Relaxed structures from a DFT study of interstitial Cu at the Frank partial of interstitial type in Si (Fd-3m)

They can include metastable forms and reference structures, such as a clean host or a free molecule. Learned potentials proposed many of the starting structures, and made any amorphous part.

The defect in the dipole's cell (CuSi624, charge +1), relaxed in r2SCAN:
625
Lattice="20.0514 -20.3168 -0.0005 20.2121 20.3168 -0.0013 0 0 15.3992" pbc="T T T"
Si 25.358 -12.394 0.02
Si 18.648 -9.756 0.019
Si 14.126 -9.147 0.004
Si 20.896 -9.011 0.039
Si 14.135 -6.76 0.043
Si 25.56 6.787 0.039
Si 18.796 9.02 0.038
Si 25.578 9.181 0.001
Si 21.044 9.77 0.017
Si 14.335 12.398 0.019
Si 25.371 -10.051 0.058
Si 27.656 -9.524 0.102
Si 27.651 -7.143 0.117
Si 20.917 -6.66 0.078
Si 29.917 -6.565 0.128
Si 23.196 -5.977 0.098
Si 16.37 -5.893 0.067
Si 23.233 -3.601 0.137
Si 16.38 -3.514 0.117
Si 11.797 -2.81 0.12
Si 18.658 -2.737 0.127
Si 21.035 2.75 0.127
Si 27.887 2.812 0.099
Si 23.315 3.531 0.116
Si 16.45 3.605 0.139
Si 23.326 5.911 0.064
Si 16.493 5.98 0.099
Si 9.776 6.561 0.131
Si 18.772 6.669 0.077
Si 12.04 7.142 0.118
Si 12.037 9.524 0.101
Si 14.32 10.055 0.057
Si 29.932 -4.168 0.169
Si 25.521 -2.905 0.162
Si 18.707 -0.365 0.191
Si 20.982 0.378 0.189
Si 14.163 2.895 0.167
Si 9.757 4.164 0.176
Si 25.5 -0.483 0.268
Si 14.172 0.474 0.279
Si 11.912 -0.293 0.425
Si 27.771 0.253 0.404
Si 8.299 -1.337 1.472
Si 31.433 1.356 1.541
Si 6.012 -1.136 1.598
Si 33.713 1.152 1.6
Si 35.858 -1.95 1.745
Si 33.753 -1.109 1.687
Si 5.952 1.126 1.655
Si 3.843 1.956 1.739
Si 37.812 1.982 1.733
Si 22.088 18.348 1.731
Si 19.747 -19.148 1.75
Si 17.567 -15.993 1.84
Si 6.384 -4.766 1.84
Si 8.502 -3.633 1.84
Si 33.327 4.801 1.847
Si 22.13 16.006 1.834
Si 19.941 19.158 1.75
Si 24.118 -16.062 1.87
Si 19.761 -15.202 1.856
Si 26.441 -13.253 1.944
Si 13.088 -13.192 1.876
Si 19.756 -12.871 1.898
Si 15.272 -12.222 1.89
Si 21.99 -12.144 1.919
Si 15.274 -9.865 1.927
Si 10.81 -9.563 1.896
Si 17.503 -9.014 1.947
Si 10.854 -7.186 1.89
Si 33.332 -4.74 1.9
Si 35.626 -4.25 1.868
Si 31.202 3.687 1.872
Si 6.362 4.739 1.898
Si 28.827 7.239 1.908
Si 22.193 9.031 1.945
Si 28.882 9.615 1.898
Si 24.42 9.888 1.923
Si 17.704 12.154 1.917
Si 24.43 12.246 1.886
Si 19.938 12.882 1.896
Si 26.611 13.226 1.866
Si 13.251 13.252 1.946
Si 19.936 15.214 1.853
Si 28.739 -10.442 2.03
Si 22.009 -9.809 1.961
Si 24.285 -9.184 1.985
Si 30.999 -7.497 2.039
Si 24.304 -6.821 2.02
Si 17.517 -6.653 1.988
Si 26.585 -6.207 2.045
Si 12.977 -6.026 1.972
Si 19.779 -5.881 2.007
Si 12.965 -3.59 2.036
Si 19.808 -3.518 2.048
Si 15.225 -2.734 2.05
Si 24.475 2.744 2.043
Si 19.882 3.53 2.047
Si 26.745 3.598 2.039
Si 19.914 5.893 2.005
Si 26.721 6.043 1.963
Si 13.107 6.208 2.046
Si 22.176 6.669 1.986
Si 15.386 6.827 2.02
Si 8.693 7.495 2.041
Si 15.408 9.19 1.984
Si 17.683 9.818 1.96
Si 10.953 10.441 2.03
Si 26.618 -3.799 2.08
Si 28.898 -3.16 2.129
Si 22.096 -2.79 2.066
Si 22.122 -0.413 2.12
Si 17.568 0.423 2.123
Si 17.594 2.799 2.066
Si 10.791 3.157 2.136
Si 13.069 3.801 2.082
Si 15.301 -0.339 2.176
Si 24.39 0.347 2.171
Si 28.806 -0.72 2.419
Si 10.875 0.72 2.425
Si 8.825 -0.068 3.335
Si 30.844 0.067 3.358
Si 5.035 -1.927 3.545
Si 32.531 -1.587 3.589
Si 2.88 -1.159 3.648
Si 36.815 1.17 3.65
Si 7.151 1.596 3.576
Si 34.662 1.947 3.56
Si 20.758 -18.342 3.68
Si 36.851 -1.143 3.669
Si 2.844 1.154 3.663
Si 18.935 18.352 3.682
Si 20.834 -16.001 3.777
Si 23.05 -15.263 3.798
Si 16.474 -15.223 3.77
Si 16.434 -12.902 3.812
Si 23.079 -12.949 3.841
Si 18.646 -12.096 3.827
Si 11.955 -10.224 3.82
Si 9.705 -6.535 3.805
Si 5.181 -4.216 3.756
Si 9.725 -4.146 3.789
Si 32.245 -3.876 3.817
Si 7.445 3.881 3.82
Si 29.955 4.174 3.813
Si 34.518 4.235 3.765
Si 29.991 6.565 3.807
Si 32.124 7.729 3.802
Si 25.579 9.179 3.85
Si 27.733 10.26 3.823
Si 21.05 12.11 3.825
Si 27.781 12.622 3.798
Si 23.262 12.919 3.807
Si 16.614 12.956 3.84
Si 23.225 15.24 3.765
Si 16.644 15.27 3.797
Si 18.86 16.01 3.774
Si 25.358 -12.393 3.87
Si 25.372 -10.05 3.908
Si 18.649 -9.756 3.869
Si 14.117 -9.16 3.855
Si 20.898 -9.009 3.889
Si 14.132 -6.768 3.893
Si 20.92 -6.659 3.928
Si 23.199 -5.972 3.948
Si 16.367 -5.897 3.917
Si 23.328 5.91 3.913
Si 16.493 5.98 3.949
Si 18.772 6.669 3.927
Si 25.562 6.784 3.888
Si 18.797 9.02 3.887
Si 21.045 9.77 3.867
Si 14.321 10.054 3.908
Si 14.336 12.397 3.871
Si 27.656 -9.522 3.951
Si 27.651 -7.14 3.967
Si 29.915 -6.56 3.977
Si 29.934 -4.162 4.022
Si 23.239 -3.597 3.987
Si 16.379 -3.517 3.967
Si 25.525 -2.89 4.014
Si 11.797 -2.809 3.97
Si 18.657 -2.738 3.977
Si 18.707 -0.366 4.039
Si 20.983 0.377 4.038
Si 21.037 2.749 3.974
Si 27.898 2.817 3.977
Si 14.164 2.895 4.016
Si 23.317 3.53 3.962
Si 16.45 3.605 3.989
Si 9.757 4.164 4.026
Si 9.776 6.561 3.981
Si 12.04 7.142 3.968
Si 12.037 9.523 3.951
Si 25.512 -0.468 4.125
Si 14.172 0.474 4.129
Si 11.912 -0.293 4.275
Si 27.77 0.299 4.27
Si 8.299 -1.337 5.322
Si 31.387 1.356 5.33
Si 6.011 -1.135 5.447
Si 33.736 -1.113 5.515
Si 5.95 1.126 5.506
Si 33.674 1.148 5.454
Si 19.749 -19.148 5.602
Si 35.845 -1.948 5.59
Si 3.84 1.956 5.59
Si 37.815 1.982 5.587
Si 22.089 18.348 5.583
Si 19.942 19.158 5.603
Si 24.119 -16.062 5.719
Si 17.564 -15.994 5.69
Si 19.758 -15.202 5.705
Si 13.083 -13.204 5.721
Si 19.755 -12.871 5.748
Si 15.265 -12.228 5.739
Si 10.807 -9.57 5.743
Si 10.854 -7.191 5.738
Si 6.384 -4.765 5.692
Si 33.33 -4.733 5.746
Si 35.624 -4.247 5.717
Si 8.502 -3.633 5.691
Si 31.192 3.652 5.703
Si 6.362 4.739 5.748
Si 33.308 4.787 5.695
Si 28.836 7.216 5.739
Si 28.885 9.596 5.742
Si 24.43 12.244 5.735
Si 19.938 12.882 5.746
Si 26.611 13.226 5.718
Si 19.936 15.213 5.703
Si 22.13 16.006 5.684
Si 26.442 -13.252 5.794
Si 21.989 -12.144 5.769
Si 15.273 -9.871 5.776
Si 22.009 -9.809 5.811
Si 24.284 -9.183 5.834
Si 17.501 -9.016 5.797
Si 17.516 -6.655 5.838
Si 12.975 -6.029 5.821
Si 26.718 6.046 5.817
Si 22.177 6.668 5.835
Si 22.194 9.03 5.794
Si 15.408 9.19 5.835
Si 17.683 9.818 5.81
Si 24.422 9.886 5.773
Si 17.705 12.153 5.768
Si 13.25 13.258 5.793
Si 28.739 -10.441 5.879
Si 30.999 -7.494 5.887
Si 24.304 -6.82 5.869
Si 26.585 -6.204 5.894
Si 19.778 -5.882 5.856
Si 26.619 -3.797 5.928
Si 12.964 -3.592 5.885
Si 19.809 -3.519 5.897
Si 22.096 -2.789 5.915
Si 15.225 -2.735 5.899
Si 24.465 2.746 5.897
Si 17.595 2.798 5.916
Si 19.884 3.529 5.896
Si 26.723 3.608 5.885
Si 13.07 3.8 5.932
Si 19.915 5.893 5.855
Si 13.107 6.207 5.896
Si 15.387 6.826 5.871
Si 8.694 7.496 5.89
Si 10.953 10.443 5.878
Si 28.897 -3.155 5.98
Si 22.119 -0.412 5.971
Si 15.302 -0.34 6.026
Si 17.568 0.422 5.972
Si 24.383 0.35 6.022
Si 10.791 3.157 5.985
Si 28.81 -0.716 6.268
Si 10.876 0.72 6.275
Si 8.825 -0.067 7.184
Si 30.857 0.075 7.181
Si 5.035 -1.925 7.394
Si 32.532 -1.587 7.432
Si 7.152 1.597 7.424
Si 34.652 1.942 7.4
Si 20.754 -18.342 7.534
Si 2.881 -1.158 7.498
Si 36.841 -1.143 7.514
Si 2.84 1.154 7.516
Si 36.806 1.17 7.498
Si 18.927 18.353 7.53
Si 20.833 -16.001 7.625
Si 23.05 -15.263 7.647
Si 16.468 -15.226 7.619
Si 5.179 -4.213 7.606
Si 9.725 -4.148 7.638
Si 29.96 4.169 7.646
Si 34.512 4.231 7.609
Si 32.121 7.724 7.646
Si 27.783 12.614 7.646
Si 23.225 15.24 7.615
Si 16.643 15.271 7.646
Si 18.859 16.011 7.623
Si 16.432 -12.904 7.659
Si 23.078 -12.95 7.691
Si 25.357 -12.393 7.719
Si 18.644 -12.098 7.676
Si 11.954 -10.229 7.668
Si 18.648 -9.757 7.718
Si 14.115 -9.162 7.704
Si 20.896 -9.01 7.738
Si 14.132 -6.77 7.742
Si 9.705 -6.539 7.653
Si 32.245 -3.874 7.667
Si 7.445 3.881 7.669
Si 29.988 6.56 7.651
Si 25.561 6.785 7.74
Si 18.797 9.02 7.737
Si 25.579 9.179 7.702
Si 21.045 9.769 7.716
Si 27.738 10.249 7.668
Si 21.05 12.11 7.674
Si 14.334 12.4 7.719
Si 23.262 12.919 7.656
Si 16.613 12.957 7.69
Si 25.371 -10.05 7.757
Si 27.656 -9.522 7.8
Si 27.651 -7.141 7.815
Si 20.919 -6.659 7.777
Si 29.915 -6.561 7.826
Si 23.197 -5.973 7.797
Si 16.366 -5.898 7.766
Si 23.238 -3.597 7.836
Si 16.378 -3.518 7.817
Si 11.797 -2.811 7.82
Si 18.656 -2.738 7.826
Si 21.034 2.749 7.826
Si 27.893 2.823 7.817
Si 23.312 3.53 7.816
Si 16.451 3.604 7.838
Si 23.327 5.91 7.765
Si 16.494 5.979 7.798
Si 9.776 6.561 7.83
Si 18.772 6.669 7.777
Si 12.04 7.142 7.817
Si 12.037 9.523 7.799
Si 14.32 10.056 7.757
Si 29.933 -4.164 7.867
Si 25.523 -2.89 7.862
Si 18.706 -0.366 7.89
Si 20.981 0.377 7.888
Si 14.164 2.895 7.866
Si 9.757 4.164 7.876
Si 25.509 -0.468 7.972
Si 14.173 0.474 7.978
Si 11.912 -0.294 8.125
Si 27.766 0.303 8.111
Si 8.3 -1.337 9.171
Si 31.384 1.357 9.158
Si 6.012 -1.135 9.297
Si 33.67 1.149 9.301
Si 35.84 -1.947 9.439
Si 33.73 -1.112 9.362
Si 5.953 1.126 9.355
Si 3.843 1.956 9.439
Si 37.801 1.98 9.438
Si 22.089 18.348 9.431
Si 19.942 19.158 9.449
Si 19.738 -19.148 9.455
Si 17.564 -15.995 9.535
Si 6.384 -4.764 9.539
Si 8.502 -3.632 9.539
Si 31.19 3.65 9.545
Si 33.306 4.787 9.541
Si 22.13 16.006 9.534
Si 24.118 -16.062 9.569
Si 19.758 -15.203 9.554
Si 26.441 -13.253 9.643
Si 13.082 -13.204 9.566
Si 19.754 -12.872 9.597
Si 15.265 -12.228 9.587
Si 21.989 -12.145 9.619
Si 15.272 -9.871 9.625
Si 10.807 -9.572 9.591
Si 17.5 -9.017 9.646
Si 10.854 -7.192 9.587
Si 33.328 -4.732 9.596
Si 35.623 -4.247 9.567
Si 6.362 4.739 9.597
Si 28.839 7.21 9.586
Si 22.192 9.031 9.644
Si 28.887 9.592 9.592
Si 24.42 9.889 9.621
Si 17.704 12.154 9.617
Si 24.429 12.246 9.585
Si 19.938 12.882 9.595
Si 26.61 13.228 9.563
Si 13.249 13.258 9.643
Si 19.936 15.214 9.552
Si 28.738 -10.443 9.728
Si 22.008 -9.81 9.66
Si 24.283 -9.185 9.684
Si 30.999 -7.499 9.733
Si 24.302 -6.823 9.718
Si 17.515 -6.656 9.687
Si 26.582 -6.208 9.743
Si 12.975 -6.03 9.67
Si 19.777 -5.883 9.705
Si 12.964 -3.593 9.735
Si 19.807 -3.519 9.747
Si 15.225 -2.735 9.749
Si 24.466 2.745 9.748
Si 19.881 3.529 9.747
Si 26.726 3.604 9.732
Si 19.914 5.893 9.705
Si 26.719 6.044 9.668
Si 13.107 6.208 9.745
Si 22.175 6.669 9.685
Si 15.387 6.826 9.72
Si 8.693 7.495 9.74
Si 15.408 9.189 9.683
Si 17.683 9.818 9.659
Si 10.954 10.44 9.727
Si 26.615 -3.801 9.776
Si 28.893 -3.163 9.824
Si 22.094 -2.79 9.764
Si 22.118 -0.414 9.821
Si 17.567 0.422 9.822
Si 17.593 2.798 9.766
Si 10.791 3.157 9.835
Si 13.07 3.801 9.781
Si 15.301 -0.34 9.876
Si 24.383 0.348 9.87
Si 28.793 -0.726 10.102
Si 10.876 0.72 10.124
Si 8.826 -0.068 11.034
Si 30.84 0.068 10.999
Si 5.035 -1.926 11.244
Si 32.524 -1.584 11.28
Si 2.88 -1.159 11.347
Si 7.153 1.597 11.275
Si 34.632 1.941 11.256
Si 20.758 -18.343 11.379
Si 36.848 -1.143 11.358
Si 2.844 1.154 11.363
Si 36.792 1.169 11.354
Si 18.933 18.353 11.378
Si 20.833 -16.001 11.474
Si 23.049 -15.263 11.497
Si 16.473 -15.225 11.466
Si 23.077 -12.95 11.54
Si 16.433 -12.903 11.507
Si 18.645 -12.098 11.526
Si 11.956 -10.227 11.516
Si 9.705 -6.535 11.5
Si 5.181 -4.215 11.455
Si 9.725 -4.146 11.487
Si 32.241 -3.874 11.518
Si 7.445 3.881 11.519
Si 29.956 4.157 11.493
Si 34.517 4.233 11.45
Si 29.996 6.556 11.499
Si 32.125 7.726 11.493
Si 25.577 9.183 11.55
Si 27.733 10.26 11.509
Si 21.05 12.111 11.524
Si 27.781 12.623 11.491
Si 23.262 12.919 11.506
Si 16.614 12.958 11.54
Si 23.225 15.241 11.464
Si 16.643 15.272 11.494
Si 18.859 16.011 11.473
Si 25.357 -12.395 11.569
Si 25.369 -10.053 11.606
Si 18.648 -9.758 11.567
Si 27.654 -9.526 11.649
Si 14.117 -9.161 11.553
Si 20.896 -9.011 11.588
Si 14.132 -6.769 11.592
Si 20.917 -6.661 11.627
Si 23.196 -5.976 11.647
Si 16.367 -5.897 11.616
Si 23.325 5.911 11.614
Si 16.493 5.98 11.648
Si 18.772 6.669 11.627
Si 25.558 6.79 11.585
Si 18.796 9.02 11.587
Si 12.037 9.524 11.65
Si 21.044 9.77 11.566
Si 14.321 10.054 11.606
Si 14.336 12.397 11.566
Si 27.648 -7.146 11.663
Si 29.914 -6.57 11.672
Si 29.93 -4.177 11.709
Si 23.234 -3.601 11.685
Si 16.378 -3.517 11.667
Si 25.519 -2.898 11.71
Si 11.797 -2.809 11.669
Si 18.656 -2.738 11.676
Si 18.706 -0.366 11.74
Si 20.98 0.377 11.738
Si 21.033 2.749 11.676
Si 27.893 2.809 11.667
Si 14.164 2.895 11.716
Si 23.312 3.531 11.665
Si 16.45 3.605 11.688
Si 9.757 4.164 11.725
Si 9.776 6.561 11.68
Si 12.04 7.142 11.667
Si 25.505 -0.476 11.821
Si 14.173 0.474 11.828
Si 11.912 -0.293 11.975
Si 27.764 0.281 11.958
Si 8.3 -1.338 13.021
Si 31.347 1.331 12.99
Si 6.012 -1.136 13.147
Si 33.744 -1.104 13.197
Si 5.953 1.126 13.205
Si 33.649 1.16 13.168
Si 19.748 -19.148 13.299
Si 35.852 -1.944 13.283
Si 3.843 1.956 13.288
Si 37.813 1.981 13.279
Si 22.088 18.348 13.282
Si 19.942 19.158 13.299
Si 24.118 -16.062 13.419
Si 17.564 -15.995 13.385
Si 19.759 -15.204 13.404
Si 13.088 -13.195 13.413
Si 19.753 -12.873 13.447
Si 15.271 -12.224 13.437
Si 10.809 -9.564 13.437
Si 10.854 -7.186 13.435
Si 6.385 -4.766 13.39
Si 33.331 -4.739 13.439
Si 35.624 -4.245 13.415
Si 8.502 -3.633 13.389
Si 31.207 3.7 13.397
Si 6.362 4.739 13.447
Si 33.338 4.795 13.395
Si 28.823 7.237 13.409
Si 28.881 9.614 13.432
Si 24.43 12.246 13.435
Si 19.938 12.883 13.445
Si 26.611 13.225 13.414
Si 19.936 15.214 13.402
Si 22.13 16.007 13.384
Si 26.441 -13.252 13.493
Si 21.987 -12.147 13.468
Si 15.274 -9.867 13.474
Si 22.005 -9.814 13.51
Si 24.28 -9.192 13.534
Si 17.503 -9.015 13.496
Si 17.516 -6.654 13.537
Si 12.976 -6.026 13.519
Si 26.714 6.051 13.514
Si 22.176 6.669 13.535
Si 22.193 9.031 13.494
Si 15.408 9.19 13.534
Si 17.683 9.818 13.509
Si 24.42 9.888 13.473
Si 17.704 12.154 13.467
Si 13.25 13.252 13.49
Si 28.738 -10.442 13.579
Si 30.999 -7.496 13.585
Si 24.295 -6.831 13.568
Si 26.574 -6.224 13.593
Si 19.779 -5.882 13.555
Si 26.598 -3.824 13.624
Si 12.965 -3.591 13.584
Si 19.808 -3.518 13.597
Si 22.095 -2.79 13.614
Si 15.225 -2.734 13.599
Si 24.466 2.747 13.597
Si 17.594 2.799 13.616
Si 19.882 3.53 13.597
Si 26.727 3.612 13.569
Si 13.069 3.801 13.632
Si 19.914 5.893 13.555
Si 13.107 6.208 13.596
Si 15.386 6.827 13.57
Si 8.693 7.496 13.59
Si 10.953 10.441 13.578
Si 28.875 -3.209 13.667
Si 22.117 -0.413 13.67
Si 15.302 -0.339 13.726
Si 24.383 0.349 13.717
Si 17.568 0.423 13.672
Si 10.791 3.157 13.685
Si 28.778 -0.791 13.937
Si 10.876 0.72 13.974
Si 30.857 -0.102 14.798
Si 8.826 -0.068 14.884
Si 5.036 -1.926 15.094
Si 32.611 -1.626 15.141
Si 7.152 1.596 15.124
Si 34.66 1.953 15.093
Cu 30.241 2.122 15.057
Si 20.758 -18.342 15.229
Si 2.881 -1.159 15.197
Si 36.843 -1.143 15.212
Si 2.844 1.154 15.213
Si 36.812 1.17 15.193
Si 18.93 18.353 15.229
Si 20.833 -16.001 15.325
Si 23.05 -15.263 15.347
Si 16.48 -15.221 15.32
Si 5.181 -4.215 15.305
Si 9.726 -4.147 15.337
Si 34.525 4.239 15.315
Si 29.988 6.713 15.346
Si 32.159 7.765 15.346
Si 27.782 12.619 15.344
Si 23.226 15.241 15.314
Si 16.644 15.272 15.344
Si 18.86 16.011 15.323
Si 16.434 -12.901 15.359
Si 23.078 -12.95 15.391
Si 18.647 -12.096 15.376
Si 11.964 -10.197 15.367
Si 9.705 -6.537 15.352
Si 32.248 -3.9 15.367
Si 7.445 3.881 15.369
Si 29.976 4.366 15.391
Si 27.736 10.254 15.366
Si 21.05 12.111 15.374
Si 23.262 12.919 15.356
Si 16.614 12.958 15.389
